Relaxed structures: Fd-3m Bi2Ir2O7(100) on P42/mmc PtS(101)

1 cell of Bi2Ir2O7(100) on 2 of PtS(101), with [01-1] along [010]; the film is strained by −3.4% and −4.6% in the plane and +4.1% along its normal. The learned potential PET-MAD placed the film on the substrate, for up to three pairs of terminations. DFT then relaxed up to 6 Å on each side of the interface, with the rest of the substrate held and the rest of the film rigid, and the same atoms of each slab alone.

The interface (10 Bi, 10 Ir, 35 O, 32 Pt and 32 S atoms), relaxed in r2SCAN+rVV10:
119
Lattice="6.9529 0 0 0 7.0396 0 0 0 50.4" pbc="T T F"
S 0 3.448 6.639
S 3.476 3.448 6.639
Pt 1.737 2.14 7.431
Pt 5.214 2.14 7.431
Pt 0.003 5.553 7.447
Pt 3.479 5.553 7.447
S 0.001 0.762 8.095
S 3.477 0.762 8.095
S 0.002 5.122 9.65
S 3.478 5.122 9.65
Pt 0 0.27 10.369
Pt 3.477 0.27 10.369
Pt 1.74 3.781 10.365
Pt 5.217 3.781 10.365
S 0.002 2.452 11.126
S 3.478 2.452 11.126
S 0 6.826 12.631
S 3.476 6.826 12.631
Pt 0 1.975 13.387
Pt 3.476 1.975 13.387
Pt 1.738 5.495 13.387
Pt 5.215 5.495 13.387
S 0 4.164 14.143
S 3.476 4.164 14.143
S 0 1.503 15.654
S 3.476 1.503 15.654
Pt 1.738 0.172 16.41
Pt 5.215 0.172 16.41
Pt 0 3.692 16.41
Pt 3.476 3.692 16.41
S 0 5.881 17.166
S 3.476 5.881 17.166
S 0 3.22 18.677
S 3.476 3.22 18.677
Pt 1.738 1.889 19.433
Pt 5.215 1.889 19.433
Pt 0 5.409 19.433
Pt 3.476 5.409 19.433
S 0 0.558 20.189
S 3.476 0.558 20.189
S 0 4.937 21.7
S 3.476 4.937 21.7
Pt 0 0.086 22.456
Pt 3.476 0.086 22.456
Pt 1.738 3.606 22.456
Pt 5.215 3.606 22.456
S 0 2.275 23.212
S 3.476 2.275 23.212
S 0.014 6.66 24.727
S 3.462 6.66 24.727
Pt 0.054 1.814 25.483
Pt 3.422 1.813 25.483
Pt 1.738 5.314 25.49
Pt 5.214 5.352 25.527
S 3.479 3.988 26.248
S 6.949 3.988 26.248
S 0.035 1.289 27.73
S 3.44 1.288 27.73
Pt 5.214 6.912 28.162
Pt 1.737 6.973 28.49
Pt 0.039 3.454 28.556
Pt 3.435 3.453 28.554
S 3.555 5.622 29.149
S 6.872 5.622 29.151
Bi 1.736 2.822 30.809
Ir 5.214 5.619 30.803
O 1.741 0.765 31.36
O 5.216 0.405 31.494
O 3.677 2.625 32.105
O 6.753 2.623 32.103
O 3.814 5.426 32.155
O 6.606 5.432 32.162
O 1.739 4.125 32.618
Bi 0.027 0.546 32.923
Bi 3.453 0.545 32.917
Ir 0.003 4.02 33.456
Ir 3.475 4.02 33.459
O 5.217 4.003 34.33
O 5.214 0.543 34.42
O 0.309 2.587 34.728
O 3.172 2.581 34.726
O 0.276 5.464 34.764
O 3.203 5.466 34.759
O 1.741 0.513 35.208
Bi 5.211 2.226 35.939
Bi 5.214 5.836 35.921
Ir 1.742 2.259 36.019
Ir 1.743 5.812 36.02
O 1.742 4.039 36.857
O 0.308 1.972 37.333
O 3.171 1.969 37.332
O 5.215 4.036 37.329
O 0.311 6.106 37.337
O 3.169 6.099 37.34
O 5.215 0.516 37.772
Ir 0.029 0.517 38.638
Ir 3.469 0.515 38.638
Bi 0.074 4.035 38.713
Bi 3.427 4.035 38.764
O 1.75 0.51 39.481
O 3.823 1.984 39.901
O 6.684 1.989 39.933
O 3.824 6.088 39.899
O 6.681 6.084 39.93
O 1.704 4.039 40.34
O 5.19 4.038 40.398
Ir 5.255 2.265 41.221
Ir 5.254 5.811 41.218
Bi 1.692 2.227 41.71
Bi 1.689 5.849 41.704
O 5.354 0.519 41.962
O 6.633 5.577 42.648
O 3.941 2.416 42.685
O 6.631 2.496 42.653
O 3.943 5.658 42.681
O 1.966 4.036 43.144
O 1.521 0.52 43.33
Ir 3.807 4.038 43.566
Bi 6.474 0.516 43.804

The strained slab of Fd-3m Bi2Ir2O7(100) alone (10 Bi, 10 Ir and 35 O atoms), relaxed in r2SCAN+rVV10:
55
Lattice="6.9529 0 0 0 7.0396 0 0 0 26.88" pbc="T T F"
Bi 1.734 2.913 6.969
Ir 5.211 5.563 7.327
O 1.734 0.904 7.475
O 5.208 0.41 7.627
O 3.695 2.758 8.142
O 6.724 2.762 8.138
O 3.574 5.507 8.123
O 6.847 5.511 8.126
O 1.734 4.044 8.784
Bi 0.035 0.755 9.069
Bi 3.432 0.75 9.069
Ir 0.015 4.153 9.581
Ir 3.453 4.152 9.581
O 5.211 4.221 10.443
O 5.208 0.708 10.502
O 0.269 2.703 10.836
O 3.2 2.7 10.832
O 0.282 5.619 10.866
O 3.188 5.621 10.86
O 1.735 0.669 11.288
Bi 5.209 5.989 12.025
Ir 1.736 2.415 12.123
Bi 5.206 2.383 12.084
Ir 1.738 5.97 12.13
O 1.736 4.205 12.965
O 0.302 2.138 13.441
O 3.166 2.135 13.44
O 5.209 4.202 13.437
O 0.305 6.272 13.445
O 3.163 6.265 13.448
O 5.21 0.682 13.88
Ir 0.023 0.683 14.746
Ir 3.463 0.681 14.746
Bi 0.068 4.201 14.821
Bi 3.421 4.201 14.872
O 1.745 0.676 15.589
O 3.817 2.15 16.009
O 6.678 2.155 16.042
O 6.676 6.25 16.038
O 3.819 6.254 16.007
O 1.698 4.205 16.448
O 5.184 4.204 16.506
Ir 5.249 2.431 17.329
Ir 5.248 5.976 17.326
Bi 1.686 2.393 17.818
Bi 1.683 6.015 17.812
O 5.349 0.684 18.07
O 3.935 2.582 18.793
O 6.625 2.662 18.761
O 6.627 5.743 18.756
O 3.937 5.824 18.789
O 1.96 4.202 19.252
O 1.515 0.686 19.438
Ir 3.801 4.204 19.674
Bi 6.468 0.682 19.912
